Relaxed structures from a DFT study of H2 adsorbed on Ru(10-15) precovered with 11.8 O per nm²

They can include metastable forms and reference structures, such as a clean host or a free molecule. Learned potentials proposed many of the starting structures, and made any amorphous part.

A slab (H2O16Ru80), relaxed in rev-vdW-DF2 with the first 40 atoms held:
98
Lattice="12.5651 0 0 -1.1695 10.7792 0 0 0 25" pbc="T T F"
Ru 6.883 0.747 6
Ru 6.591 3.442 6
Ru 6.299 6.136 6
Ru 6.006 8.831 6
Ru 0.308 0.034 6.134
Ru 0.016 2.728 6.134
Ru -0.276 5.423 6.134
Ru -0.569 8.118 6.134
Ru 4.544 1.856 6.803
Ru 4.252 4.551 6.803
Ru 3.96 7.246 6.803
Ru 3.667 9.941 6.803
Ru 10.535 1.143 6.937
Ru 10.242 3.838 6.937
Ru 9.95 6.533 6.937
Ru 9.657 9.227 6.937
Ru 2.498 0.271 7.607
Ru 2.205 2.966 7.607
Ru 1.913 5.661 7.607
Ru 1.621 8.355 7.607
Ru 8.196 2.252 7.741
Ru 7.903 4.947 7.741
Ru 7.611 7.642 7.741
Ru 7.318 10.337 7.741
Ru 0.159 1.381 8.411
Ru -0.134 4.075 8.411
Ru -0.426 6.77 8.411
Ru -0.718 9.465 8.411
Ru 6.149 0.667 8.544
Ru 5.857 3.362 8.544
Ru 5.564 6.057 8.544
Ru 5.272 8.752 8.544
Ru 10.385 2.49 9.214
Ru 10.092 5.185 9.214
Ru 9.8 7.88 9.214
Ru 9.508 10.574 9.214
Ru 3.81 1.777 9.348
Ru 3.518 4.471 9.348
Ru 3.225 7.166 9.348
Ru 2.933 9.861 9.348
Ru 8.359 0.903 9.989
Ru 8.077 3.601 9.983
Ru 7.791 6.298 9.995
Ru 7.483 8.992 9.97
Ru 1.456 2.88 10.124
Ru 1.146 5.578 10.095
Ru 0.871 8.281 10.125
Ru 1.748 0.189 10.155
Ru 5.961 2.012 10.813
Ru 5.668 4.697 10.81
Ru 5.375 7.409 10.808
Ru 5.085 10.092 10.811
Ru 11.979 1.274 10.933
Ru 11.703 3.994 10.923
Ru 11.405 6.689 10.927
Ru 11.1 9.408 10.924
Ru 3.951 0.43 11.618
Ru 3.713 3.134 11.629
Ru 3.385 5.822 11.613
Ru 3.128 8.516 11.631
Ru 9.693 2.424 11.807
Ru 9.386 5.109 11.816
Ru 9.112 7.787 11.809
Ru 8.827 10.502 11.813
Ru 1.285 4.283 12.391
Ru 1.002 6.875 12.39
Ru 7.564 0.822 12.467
Ru 1.573 1.573 12.492
Ru 6.976 6.211 12.464
Ru 0.703 9.585 12.496
Ru 7.192 3.505 12.574
Ru 6.608 8.896 12.566
O 9.342 1.023 13.222
Ru 11.918 2.771 13.219
O 9.055 3.708 13.203
O 8.735 6.398 13.237
Ru 11.358 7.936 13.22
O 8.482 9.085 13.197
O 2.928 0.32 13.3
O 2.61 3.073 13.301
Ru 11.621 5.351 13.301
O 2.303 5.706 13.317
O 2.037 8.341 13.302
Ru 11.034 10.738 13.323
Ru 5.407 1.985 13.353
Ru 5.122 4.612 13.352
Ru 4.823 7.374 13.351
Ru 4.54 10.003 13.352
O 0.533 1.493 14.217
O -0.332 9.44 14.225
O 6.341 3.417 14.446
O 5.767 8.806 14.44
H 9.662 10.197 14.532
O 5.492 0.595 14.656
O 11.584 3.932 14.65
O 4.892 5.987 14.655
O 11.279 6.731 14.65
H 11.216 0.009 14.929

A slab (H2O16Ru80), relaxed in rev-vdW-DF2 with the first 40 atoms held:
98
Lattice="12.5651 0 0 -1.1695 10.7792 0 0 0 25" pbc="T T F"
Ru 6.883 0.747 6
Ru 6.591 3.442 6
Ru 6.299 6.136 6
Ru 6.006 8.831 6
Ru 0.308 0.034 6.134
Ru 0.016 2.728 6.134
Ru -0.276 5.423 6.134
Ru -0.569 8.118 6.134
Ru 4.544 1.856 6.803
Ru 4.252 4.551 6.803
Ru 3.96 7.246 6.803
Ru 3.667 9.941 6.803
Ru 10.535 1.143 6.937
Ru 10.242 3.838 6.937
Ru 9.95 6.533 6.937
Ru 9.657 9.227 6.937
Ru 2.498 0.271 7.607
Ru 2.205 2.966 7.607
Ru 1.913 5.661 7.607
Ru 1.621 8.355 7.607
Ru 8.196 2.252 7.741
Ru 7.903 4.947 7.741
Ru 7.611 7.642 7.741
Ru 7.318 10.337 7.741
Ru 0.159 1.381 8.411
Ru -0.134 4.075 8.411
Ru -0.426 6.77 8.411
Ru -0.718 9.465 8.411
Ru 6.149 0.667 8.544
Ru 5.857 3.362 8.544
Ru 5.564 6.057 8.544
Ru 5.272 8.752 8.544
Ru 10.385 2.49 9.214
Ru 10.092 5.185 9.214
Ru 9.8 7.88 9.214
Ru 9.508 10.574 9.214
Ru 3.81 1.777 9.348
Ru 3.518 4.471 9.348
Ru 3.225 7.166 9.348
Ru 2.933 9.861 9.348
Ru 8.357 0.903 9.981
Ru 8.071 3.59 9.986
Ru 7.786 6.298 9.982
Ru 7.477 9.002 9.975
Ru 1.453 2.879 10.107
Ru 1.153 5.578 10.096
Ru 0.869 8.279 10.108
Ru 1.759 0.192 10.152
Ru 5.99 2.006 10.818
Ru 5.663 4.691 10.802
Ru 5.37 7.412 10.799
Ru 5.11 10.103 10.817
Ru 11.963 1.276 10.916
Ru 11.697 3.985 10.936
Ru 11.411 6.696 10.933
Ru 11.08 9.405 10.915
Ru 3.856 0.419 11.557
Ru 3.702 3.121 11.641
Ru 3.387 5.821 11.625
Ru 3.114 8.525 11.642
Ru 9.678 2.412 11.81
Ru 9.398 5.118 11.804
Ru 9.129 7.778 11.8
Ru 8.81 10.513 11.811
Ru 1.559 1.52 12.428
Ru 1.282 4.283 12.386
Ru 6.996 6.212 12.44
Ru 1.002 6.872 12.387
Ru 0.68 9.636 12.434
Ru 7.491 0.813 12.64
Ru 7.221 3.54 12.568
Ru 6.644 8.87 12.556
O 9.351 1.024 13.218
Ru 11.918 2.758 13.237
O 9.07 3.72 13.194
O 8.747 6.396 13.236
Ru 11.364 7.946 13.233
O 8.501 9.079 13.184
O 2.584 2.996 13.284
Ru 5.106 4.622 13.325
Ru 11.63 5.355 13.304
O 2.314 5.704 13.328
Ru 4.812 7.36 13.323
O 1.994 8.408 13.285
Ru 11.044 10.746 13.292
O 4.265 0.461 13.512
Ru 5.401 2.089 13.476
Ru 4.557 9.898 13.473
O 0.585 1.482 14.182
O -0.288 9.467 14.185
O 6.611 0.716 14.446
O 6.375 3.469 14.424
O 5.811 8.76 14.417
O 11.582 3.934 14.646
O 4.881 5.985 14.628
O 11.26 6.73 14.646
H 9.664 10.216 14.556
H 11.247 0.002 14.949

A slab (H2O16Ru80), relaxed in rev-vdW-DF2 with the first 40 atoms held:
98
Lattice="12.5651 0 0 -1.1695 10.7792 0 0 0 25" pbc="T T F"
Ru 6.883 0.747 6
Ru 6.591 3.442 6
Ru 6.299 6.136 6
Ru 6.006 8.831 6
Ru 0.308 0.034 6.134
Ru 0.016 2.728 6.134
Ru -0.276 5.423 6.134
Ru -0.569 8.118 6.134
Ru 4.544 1.856 6.803
Ru 4.252 4.551 6.803
Ru 3.96 7.246 6.803
Ru 3.667 9.941 6.803
Ru 10.535 1.143 6.937
Ru 10.242 3.838 6.937
Ru 9.95 6.533 6.937
Ru 9.657 9.227 6.937
Ru 2.498 0.271 7.607
Ru 2.205 2.966 7.607
Ru 1.913 5.661 7.607
Ru 1.621 8.355 7.607
Ru 8.196 2.252 7.741
Ru 7.903 4.947 7.741
Ru 7.611 7.642 7.741
Ru 7.318 10.337 7.741
Ru 0.159 1.381 8.411
Ru -0.134 4.075 8.411
Ru -0.426 6.77 8.411
Ru -0.718 9.465 8.411
Ru 6.149 0.667 8.544
Ru 5.857 3.362 8.544
Ru 5.564 6.057 8.544
Ru 5.272 8.752 8.544
Ru 10.385 2.49 9.214
Ru 10.092 5.185 9.214
Ru 9.8 7.88 9.214
Ru 9.508 10.574 9.214
Ru 3.81 1.777 9.348
Ru 3.518 4.471 9.348
Ru 3.225 7.166 9.348
Ru 2.933 9.861 9.348
Ru 8.353 0.915 9.976
Ru 8.07 3.6 9.998
Ru 7.775 6.286 9.985
Ru 7.491 8.993 9.989
Ru 1.745 0.203 10.115
Ru 1.458 2.872 10.128
Ru 1.151 5.583 10.094
Ru 0.863 8.261 10.104
Ru 5.99 2.012 10.823
Ru 5.692 4.7 10.822
Ru 5.369 7.386 10.804
Ru 5.076 10.111 10.804
Ru 11.975 1.303 10.902
Ru 11.682 3.987 10.92
Ru 11.396 6.692 10.92
Ru 11.122 9.396 10.943
Ru 3.562 3.104 11.542
Ru 3.988 0.44 11.647
Ru 3.09 8.507 11.629
Ru 3.401 5.814 11.672
Ru 9.68 2.435 11.806
Ru 9.369 5.099 11.815
Ru 9.112 7.81 11.806
Ru 8.839 10.48 11.801
Ru 1.273 4.245 12.322
Ru 1.502 1.6 12.447
Ru 0.97 6.93 12.412
Ru 6.7 8.909 12.447
Ru 0.706 9.565 12.384
Ru 7.545 0.789 12.577
Ru 7.189 3.503 12.647
Ru 6.928 6.235 12.568
O 9.427 1.016 13.19
Ru 11.93 2.791 13.214
O 9.04 3.71 13.222
O 8.774 6.414 13.194
O 8.451 9.091 13.229
Ru 11.068 10.63 13.247
O 2.835 0.347 13.275
Ru 11.628 5.359 13.283
O 2.247 5.624 13.336
Ru 4.811 7.316 13.332
Ru 11.346 8.027 13.293
O 2.004 8.38 13.325
Ru 4.522 10.054 13.324
Ru 5.436 1.805 13.484
O 3.987 3.154 13.489
Ru 5.108 4.788 13.482
O 0.487 1.413 14.19
O 6.698 0.669 14.422
O 6.086 6.167 14.428
O 6.317 3.413 14.452
O 11.244 6.67 14.623
O 4.583 8.682 14.629
O 10.941 9.411 14.64
O 11.661 3.938 14.655
H 3.661 1.205 15.829
H 4.294 1.362 16.21

A slab (H2O16Ru80), relaxed in rev-vdW-DF2 with the first 40 atoms held:
98
Lattice="12.5651 0 0 -1.1695 10.7792 0 0 0 25" pbc="T T F"
Ru 6.883 0.747 6
Ru 6.591 3.442 6
Ru 6.299 6.136 6
Ru 6.006 8.831 6
Ru 0.308 0.034 6.134
Ru 0.016 2.728 6.134
Ru -0.276 5.423 6.134
Ru -0.569 8.118 6.134
Ru 4.544 1.856 6.803
Ru 4.252 4.551 6.803
Ru 3.96 7.246 6.803
Ru 3.667 9.941 6.803
Ru 10.535 1.143 6.937
Ru 10.242 3.838 6.937
Ru 9.95 6.533 6.937
Ru 9.657 9.227 6.937
Ru 2.498 0.271 7.607
Ru 2.205 2.966 7.607
Ru 1.913 5.661 7.607
Ru 1.621 8.355 7.607
Ru 8.196 2.252 7.741
Ru 7.903 4.947 7.741
Ru 7.611 7.642 7.741
Ru 7.318 10.337 7.741
Ru 0.159 1.381 8.411
Ru -0.134 4.075 8.411
Ru -0.426 6.77 8.411
Ru -0.718 9.465 8.411
Ru 6.149 0.667 8.544
Ru 5.857 3.362 8.544
Ru 5.564 6.057 8.544
Ru 5.272 8.752 8.544
Ru 10.385 2.49 9.214
Ru 10.092 5.185 9.214
Ru 9.8 7.88 9.214
Ru 9.508 10.574 9.214
Ru 3.81 1.777 9.348
Ru 3.518 4.471 9.348
Ru 3.225 7.166 9.348
Ru 2.933 9.861 9.348
Ru 8.361 0.91 9.977
Ru 8.065 3.606 9.985
Ru 7.785 6.292 9.987
Ru 7.478 8.988 9.975
Ru 1.757 0.165 10.111
Ru 1.46 2.898 10.126
Ru 1.155 5.584 10.084
Ru 0.859 8.284 10.133
Ru 5.983 2.01 10.819
Ru 5.694 4.705 10.816
Ru 5.373 7.393 10.804
Ru 5.078 10.104 10.806
Ru 11.979 1.299 10.95
Ru 11.677 3.988 10.917
Ru 11.119 9.417 10.928
Ru 11.428 6.68 10.959
Ru 3.593 3.12 11.527
Ru 3.984 0.433 11.648
Ru 3.409 5.813 11.648
Ru 3.084 8.516 11.618
Ru 9.634 2.43 11.8
Ru 9.365 5.098 11.822
Ru 9.122 7.807 11.802
Ru 8.824 10.5 11.792
Ru 1.54 1.638 12.403
Ru 1.258 4.168 12.426
Ru 1.02 6.871 12.38
Ru 6.723 8.909 12.438
Ru 0.69 9.599 12.5
Ru 7.53 0.783 12.566
Ru 7.179 3.509 12.633
Ru 6.924 6.242 12.569
O 9.389 1.021 13.192
Ru 11.954 2.703 13.178
O 9.022 3.702 13.209
O 8.771 6.417 13.196
Ru 11.379 7.931 13.238
O 8.509 9.108 13.223
Ru 11.03 10.752 13.227
O 2.857 0.401 13.289
Ru 11.582 5.413 13.297
O 2.284 5.621 13.309
Ru 4.812 7.324 13.323
O 2.034 8.341 13.305
Ru 4.525 10.051 13.327
Ru 5.438 1.801 13.476
O 4.016 3.16 13.472
Ru 5.108 4.798 13.481
O 1.258 2.876 13.983
O -0.369 9.522 14.214
O 6.693 0.665 14.422
O 6.321 3.413 14.444
O 6.082 6.179 14.428
O 11.256 3.898 14.473
O 4.589 8.68 14.631
H 11.51 0.881 14.662
O 11.269 6.736 14.681
H 11.285 0.057 14.778

A slab (H2O16Ru80), relaxed in rev-vdW-DF2 with the first 40 atoms held:
98
Lattice="12.5651 0 0 -1.1695 10.7792 0 0 0 25" pbc="T T F"
Ru 6.883 0.747 6
Ru 6.591 3.442 6
Ru 6.299 6.136 6
Ru 6.006 8.831 6
Ru 0.308 0.034 6.134
Ru 0.016 2.728 6.134
Ru -0.276 5.423 6.134
Ru -0.569 8.118 6.134
Ru 4.544 1.856 6.803
Ru 4.252 4.551 6.803
Ru 3.96 7.246 6.803
Ru 3.667 9.941 6.803
Ru 10.535 1.143 6.937
Ru 10.242 3.838 6.937
Ru 9.95 6.533 6.937
Ru 9.657 9.227 6.937
Ru 2.498 0.271 7.607
Ru 2.205 2.966 7.607
Ru 1.913 5.661 7.607
Ru 1.621 8.355 7.607
Ru 8.196 2.252 7.741
Ru 7.903 4.947 7.741
Ru 7.611 7.642 7.741
Ru 7.318 10.337 7.741
Ru 0.159 1.381 8.411
Ru -0.134 4.075 8.411
Ru -0.426 6.77 8.411
Ru -0.718 9.465 8.411
Ru 6.149 0.667 8.544
Ru 5.857 3.362 8.544
Ru 5.564 6.057 8.544
Ru 5.272 8.752 8.544
Ru 10.385 2.49 9.214
Ru 10.092 5.185 9.214
Ru 9.8 7.88 9.214
Ru 9.508 10.574 9.214
Ru 3.81 1.777 9.348
Ru 3.518 4.471 9.348
Ru 3.225 7.166 9.348
Ru 2.933 9.861 9.348
Ru 8.377 0.898 9.992
Ru 8.056 3.592 9.997
Ru 7.777 6.301 10
Ru 7.474 9 9.979
Ru 1.768 0.178 10.13
Ru 1.449 2.885 10.101
Ru 1.157 5.565 10.1
Ru 0.865 8.291 10.114
Ru 5.982 2.008 10.804
Ru 5.635 4.695 10.831
Ru 5.369 7.418 10.817
Ru 5.112 10.089 10.802
Ru 11.984 1.293 10.919
Ru 11.688 3.999 10.918
Ru 11.402 6.701 10.946
Ru 11.111 9.384 10.909
Ru 3.916 0.403 11.647
Ru 3.675 3.129 11.639
Ru 3.398 5.803 11.647
Ru 3.095 8.515 11.612
Ru 9.68 2.416 11.809
Ru 9.401 5.11 11.805
Ru 9.127 7.8 11.809
Ru 8.816 10.509 11.808
Ru 1.566 1.538 12.331
Ru 1.256 4.245 12.403
Ru 0.996 6.857 12.38
Ru 7.232 3.519 12.487
Ru 6.928 6.194 12.482
Ru 0.655 9.689 12.459
Ru 7.527 0.832 12.593
Ru 6.665 8.884 12.581
Ru 12.233 0.095 13.212
O 9.366 1.025 13.21
O 9.01 3.707 13.213
O 8.708 6.391 13.204
O 8.538 9.103 13.211
Ru 5.357 1.849 13.306
Ru 11.92 2.66 13.28
O 2.519 2.941 13.297
Ru 11.619 5.318 13.286
O 2.29 5.687 13.337
Ru 4.8 7.392 13.331
Ru 11.359 7.934 13.251
O 1.973 8.399 13.259
Ru 5.114 4.614 13.395
Ru 4.537 10.079 13.412
O 3.986 0.316 13.697
O -0.395 9.482 14.183
O 6.648 0.772 14.442
O 5.702 8.849 14.402
O 11.923 1.236 14.649
O 5.093 3.218 14.648
O 11.465 3.963 14.608
O 11.127 6.699 14.607
O 4.953 6.045 14.656
H 8.292 4.927 15.812
H 7.572 4.922 16.031

A slab (H2O16Ru80), relaxed in rev-vdW-DF2 with the first 40 atoms held:
98
Lattice="12.5651 0 0 -1.1695 10.7792 0 0 0 25" pbc="T T F"
Ru 6.883 0.747 6
Ru 6.591 3.442 6
Ru 6.299 6.136 6
Ru 6.006 8.831 6
Ru 0.308 0.034 6.134
Ru 0.016 2.728 6.134
Ru -0.276 5.423 6.134
Ru -0.569 8.118 6.134
Ru 4.544 1.856 6.804
Ru 4.252 4.551 6.804
Ru 3.96 7.246 6.804
Ru 3.667 9.941 6.804
Ru 10.535 1.143 6.937
Ru 10.242 3.838 6.937
Ru 9.95 6.533 6.937
Ru 9.657 9.227 6.937
Ru 2.498 0.271 7.607
Ru 2.205 2.966 7.607
Ru 1.913 5.661 7.607
Ru 1.621 8.355 7.607
Ru 8.196 2.252 7.741
Ru 7.903 4.947 7.741
Ru 7.611 7.642 7.741
Ru 7.318 10.337 7.741
Ru 0.159 1.38 8.41
Ru -0.134 4.075 8.41
Ru -0.426 6.77 8.41
Ru -0.718 9.465 8.41
Ru 6.149 0.667 8.544
Ru 5.857 3.362 8.544
Ru 5.564 6.057 8.544
Ru 5.272 8.752 8.544
Ru 10.385 2.49 9.214
Ru 10.092 5.185 9.214
Ru 9.8 7.88 9.214
Ru 9.508 10.574 9.214
Ru 3.81 1.777 9.348
Ru 3.518 4.471 9.348
Ru 3.225 7.166 9.348
Ru 2.933 9.861 9.348
Ru 8.352 0.915 9.975
Ru 8.071 3.6 9.998
Ru 7.775 6.286 9.985
Ru 7.49 8.993 9.99
Ru 1.745 0.203 10.115
Ru 1.459 2.872 10.129
Ru 1.151 5.583 10.093
Ru 0.863 8.262 10.104
Ru 5.992 2.011 10.82
Ru 5.692 4.7 10.821
Ru 5.369 7.386 10.804
Ru 5.076 10.11 10.805
Ru 11.976 1.303 10.902
Ru 11.682 3.987 10.92
Ru 11.396 6.692 10.92
Ru 11.122 9.397 10.944
Ru 3.563 3.104 11.545
Ru 3.986 0.44 11.646
Ru 3.09 8.507 11.628
Ru 3.4 5.814 11.671
Ru 9.68 2.434 11.805
Ru 9.37 5.1 11.815
Ru 9.112 7.81 11.804
Ru 8.839 10.48 11.801
Ru 1.273 4.245 12.321
Ru 1.505 1.6 12.447
Ru 0.97 6.929 12.411
Ru 6.698 8.907 12.449
Ru 0.706 9.566 12.386
Ru 7.545 0.788 12.578
Ru 7.191 3.505 12.646
Ru 6.927 6.234 12.569
O 9.427 1.016 13.192
Ru 11.93 2.792 13.213
O 9.042 3.708 13.219
O 8.774 6.416 13.192
O 8.449 9.091 13.228
Ru 11.067 10.63 13.249
O 2.838 0.35 13.277
Ru 11.628 5.358 13.282
O 2.247 5.625 13.336
Ru 4.81 7.316 13.331
Ru 11.345 8.025 13.292
O 2.004 8.38 13.324
Ru 4.52 10.058 13.324
Ru 5.433 1.809 13.473
O 3.976 3.151 13.498
Ru 5.106 4.784 13.479
O 0.485 1.412 14.187
O 6.69 0.677 14.421
O 6.081 6.163 14.427
O 6.31 3.409 14.451
O 11.239 6.668 14.623
O 4.584 8.682 14.627
O 10.928 9.408 14.637
O 11.661 3.938 14.655
H 8.406 4.85 16.037
H 9.068 5.207 16.012

A slab (H2O16Ru80), relaxed in rev-vdW-DF2 with the first 40 atoms held:
98
Lattice="12.5651 0 0 -1.1695 10.7792 0 0 0 25" pbc="T T F"
Ru 6.883 0.747 6
Ru 6.591 3.442 6
Ru 6.299 6.136 6
Ru 6.006 8.831 6
Ru 0.308 0.034 6.134
Ru 0.016 2.728 6.134
Ru -0.276 5.423 6.134
Ru -0.569 8.118 6.134
Ru 4.544 1.856 6.803
Ru 4.252 4.551 6.803
Ru 3.96 7.246 6.803
Ru 3.667 9.941 6.803
Ru 10.535 1.143 6.937
Ru 10.242 3.838 6.937
Ru 9.95 6.533 6.937
Ru 9.657 9.227 6.937
Ru 2.498 0.271 7.607
Ru 2.205 2.966 7.607
Ru 1.913 5.661 7.607
Ru 1.621 8.355 7.607
Ru 8.196 2.252 7.741
Ru 7.903 4.947 7.741
Ru 7.611 7.642 7.741
Ru 7.318 10.337 7.741
Ru 0.159 1.381 8.411
Ru -0.134 4.075 8.411
Ru -0.426 6.77 8.411
Ru -0.718 9.465 8.411
Ru 6.149 0.667 8.544
Ru 5.857 3.362 8.544
Ru 5.564 6.057 8.544
Ru 5.272 8.752 8.544
Ru 10.385 2.49 9.214
Ru 10.092 5.185 9.214
Ru 9.8 7.88 9.214
Ru 9.508 10.574 9.214
Ru 3.81 1.777 9.348
Ru 3.518 4.471 9.348
Ru 3.225 7.166 9.348
Ru 2.933 9.861 9.348
Ru 8.354 0.905 9.99
Ru 8.075 3.602 9.983
Ru 7.789 6.298 9.997
Ru 7.481 8.992 9.969
Ru 1.456 2.879 10.125
Ru 1.146 5.578 10.097
Ru 0.87 8.28 10.125
Ru 1.749 0.19 10.162
Ru 5.961 2.009 10.817
Ru 5.668 4.696 10.813
Ru 5.378 7.413 10.813
Ru 5.089 10.093 10.817
Ru 11.974 1.289 10.914
Ru 11.704 3.994 10.924
Ru 11.404 6.693 10.928
Ru 11.1 9.395 10.91
Ru 3.947 0.428 11.624
Ru 3.709 3.13 11.634
Ru 3.383 5.823 11.615
Ru 3.127 8.517 11.638
Ru 9.693 2.422 11.807
Ru 9.385 5.108 11.811
Ru 9.11 7.792 11.808
Ru 8.825 10.501 11.801
Ru 1.286 4.277 12.395
Ru 1.002 6.879 12.395
Ru 7.58 0.823 12.47
Ru 1.551 1.572 12.508
Ru 6.976 6.211 12.468
Ru 0.686 9.574 12.509
Ru 7.192 3.504 12.575
Ru 6.629 8.902 12.583
O 9.38 1.017 13.227
Ru 11.906 2.767 13.226
O 9.055 3.708 13.202
O 8.736 6.398 13.232
Ru 11.344 7.935 13.228
O 8.527 9.104 13.204
Ru 11.019 10.734 13.213
O 2.919 0.317 13.302
O 2.606 3.059 13.308
Ru 11.621 5.347 13.296
O 2.3 5.704 13.319
O 2.034 8.349 13.31
Ru 5.408 1.984 13.354
Ru 5.122 4.612 13.354
Ru 4.83 7.379 13.354
Ru 4.546 10.002 13.354
O 0.452 1.443 14.228
O -0.416 9.466 14.232
O 6.342 3.415 14.447
O 5.776 8.809 14.444
O 5.487 0.593 14.655
O 11.592 3.935 14.654
O 4.88 5.987 14.654
O 11.289 6.727 14.652
H 9.294 10.444 16.106
H 9.924 10.751 16.381

A slab (H2O16Ru80), relaxed in rev-vdW-DF2 with the first 40 atoms held:
98
Lattice="12.5651 0 0 -1.1695 10.7792 0 0 0 25" pbc="T T F"
Ru 6.883 0.747 6
Ru 6.591 3.442 6
Ru 6.299 6.136 6
Ru 6.006 8.831 6
Ru 0.308 0.034 6.134
Ru 0.016 2.728 6.134
Ru -0.276 5.423 6.134
Ru -0.569 8.118 6.134
Ru 4.544 1.856 6.803
Ru 4.252 4.551 6.803
Ru 3.96 7.246 6.803
Ru 3.667 9.941 6.803
Ru 10.535 1.143 6.937
Ru 10.242 3.838 6.937
Ru 9.95 6.533 6.937
Ru 9.657 9.227 6.937
Ru 2.498 0.271 7.607
Ru 2.205 2.966 7.607
Ru 1.913 5.661 7.607
Ru 1.621 8.355 7.607
Ru 8.196 2.252 7.741
Ru 7.903 4.947 7.741
Ru 7.611 7.642 7.741
Ru 7.318 10.337 7.741
Ru 0.159 1.381 8.411
Ru -0.134 4.075 8.411
Ru -0.426 6.77 8.411
Ru -0.718 9.465 8.411
Ru 6.149 0.667 8.544
Ru 5.857 3.362 8.544
Ru 5.564 6.057 8.544
Ru 5.272 8.752 8.544
Ru 10.385 2.49 9.214
Ru 10.092 5.185 9.214
Ru 9.8 7.88 9.214
Ru 9.508 10.574 9.214
Ru 3.81 1.777 9.348
Ru 3.518 4.471 9.348
Ru 3.225 7.166 9.348
Ru 2.933 9.861 9.348
Ru 8.352 0.915 9.975
Ru 8.071 3.6 9.998
Ru 7.775 6.286 9.986
Ru 7.491 8.993 9.99
Ru 1.744 0.203 10.115
Ru 1.458 2.873 10.128
Ru 1.151 5.584 10.093
Ru 0.863 8.262 10.104
Ru 5.992 2.011 10.821
Ru 5.69 4.699 10.823
Ru 5.369 7.386 10.804
Ru 5.076 10.11 10.805
Ru 11.976 1.303 10.904
Ru 11.683 3.987 10.921
Ru 11.397 6.692 10.922
Ru 11.122 9.397 10.945
Ru 3.561 3.104 11.541
Ru 3.987 0.44 11.646
Ru 3.089 8.507 11.628
Ru 3.401 5.814 11.672
Ru 9.679 2.436 11.807
Ru 9.368 5.099 11.817
Ru 9.112 7.808 11.807
Ru 8.839 10.48 11.802
Ru 1.274 4.246 12.32
Ru 1.509 1.6 12.445
Ru 0.972 6.928 12.412
Ru 6.696 8.906 12.449
Ru 0.707 9.567 12.387
Ru 7.545 0.788 12.578
Ru 7.19 3.505 12.646
Ru 6.925 6.233 12.568
O 9.426 1.016 13.192
Ru 11.931 2.792 13.211
O 9.04 3.709 13.224
O 8.77 6.414 13.195
O 8.447 9.09 13.227
Ru 11.065 10.629 13.25
O 2.84 0.351 13.278
Ru 11.627 5.356 13.282
O 2.249 5.624 13.338
Ru 4.81 7.317 13.332
Ru 11.345 8.022 13.291
O 2.003 8.379 13.324
Ru 4.52 10.057 13.325
Ru 5.434 1.807 13.475
O 3.98 3.15 13.491
Ru 5.105 4.786 13.484
O 0.485 1.409 14.183
O 6.69 0.674 14.421
O 6.084 6.165 14.428
O 6.313 3.408 14.45
O 11.224 6.666 14.618
O 4.581 8.682 14.628
O 10.905 9.405 14.631
O 11.661 3.935 14.655
H 3.582 4.527 16.5
H 4.334 4.505 16.481

A slab (O16Ru80), relaxed in rev-vdW-DF2 with the first 40 atoms held:
96
Lattice="12.5651 0 0 -1.1695 10.7792 0 0 0 25" pbc="T T F"
Ru 6.883 0.747 6
Ru 6.591 3.442 6
Ru 6.299 6.136 6
Ru 6.006 8.831 6
Ru 0.308 0.034 6.134
Ru 0.016 2.728 6.134
Ru -0.276 5.423 6.134
Ru -0.569 8.118 6.134
Ru 4.544 1.856 6.803
Ru 4.252 4.551 6.803
Ru 3.96 7.246 6.803
Ru 3.667 9.941 6.803
Ru 10.535 1.143 6.937
Ru 10.242 3.838 6.937
Ru 9.95 6.533 6.937
Ru 9.657 9.227 6.937
Ru 2.498 0.271 7.607
Ru 2.205 2.966 7.607
Ru 1.913 5.661 7.607
Ru 1.621 8.355 7.607
Ru 8.196 2.252 7.741
Ru 7.903 4.947 7.741
Ru 7.611 7.642 7.741
Ru 7.318 10.337 7.741
Ru 0.159 1.381 8.411
Ru -0.134 4.075 8.411
Ru -0.426 6.77 8.411
Ru -0.718 9.465 8.411
Ru 6.149 0.667 8.544
Ru 5.857 3.362 8.544
Ru 5.564 6.057 8.544
Ru 5.272 8.752 8.544
Ru 10.385 2.49 9.214
Ru 10.092 5.185 9.214
Ru 9.8 7.88 9.214
Ru 9.508 10.574 9.214
Ru 3.81 1.777 9.348
Ru 3.518 4.471 9.348
Ru 3.225 7.166 9.348
Ru 2.933 9.861 9.348
Ru 8.355 0.912 9.975
Ru 8.063 3.605 9.984
Ru 7.784 6.291 9.986
Ru 7.478 8.983 9.977
Ru 1.765 0.159 10.114
Ru 1.459 2.902 10.125
Ru 1.154 5.582 10.086
Ru 0.857 8.285 10.137
Ru 5.987 2.004 10.824
Ru 5.694 4.707 10.817
Ru 5.37 7.392 10.807
Ru 5.083 10.106 10.81
Ru 11.968 1.31 10.928
Ru 11.678 3.982 10.925
Ru 11.12 9.407 10.926
Ru 11.428 6.681 10.965
Ru 3.593 3.119 11.53
Ru 3.083 8.519 11.619
Ru 3.991 0.432 11.651
Ru 3.4 5.81 11.654
Ru 9.633 2.422 11.793
Ru 9.363 5.097 11.813
Ru 9.119 7.808 11.798
Ru 8.809 10.499 11.769
Ru 1.536 1.628 12.384
Ru 1.246 4.157 12.441
Ru 1.016 6.866 12.383
Ru 6.73 8.909 12.441
Ru 0.678 9.611 12.514
Ru 7.553 0.783 12.586
Ru 7.178 3.508 12.633
Ru 6.923 6.242 12.57
O 9.449 1.016 13.206
Ru 11.943 2.625 13.201
O 9.023 3.7 13.198
O 8.772 6.416 13.192
Ru 11.375 7.941 13.238
O 8.53 9.116 13.221
Ru 11.002 10.778 13.167
O 2.855 0.409 13.287
Ru 11.573 5.451 13.287
O 2.273 5.615 13.317
Ru 4.809 7.322 13.325
O 2.018 8.349 13.295
Ru 4.529 10.053 13.329
Ru 5.442 1.802 13.479
O 4.017 3.158 13.474
Ru 5.108 4.798 13.483
O 1.247 2.848 13.985
O -0.464 9.598 14.216
O 6.699 0.667 14.427
O 6.323 3.414 14.446
O 11.25 3.884 14.403
O 6.081 6.18 14.428
O 4.575 8.68 14.629
O 11.303 6.74 14.692
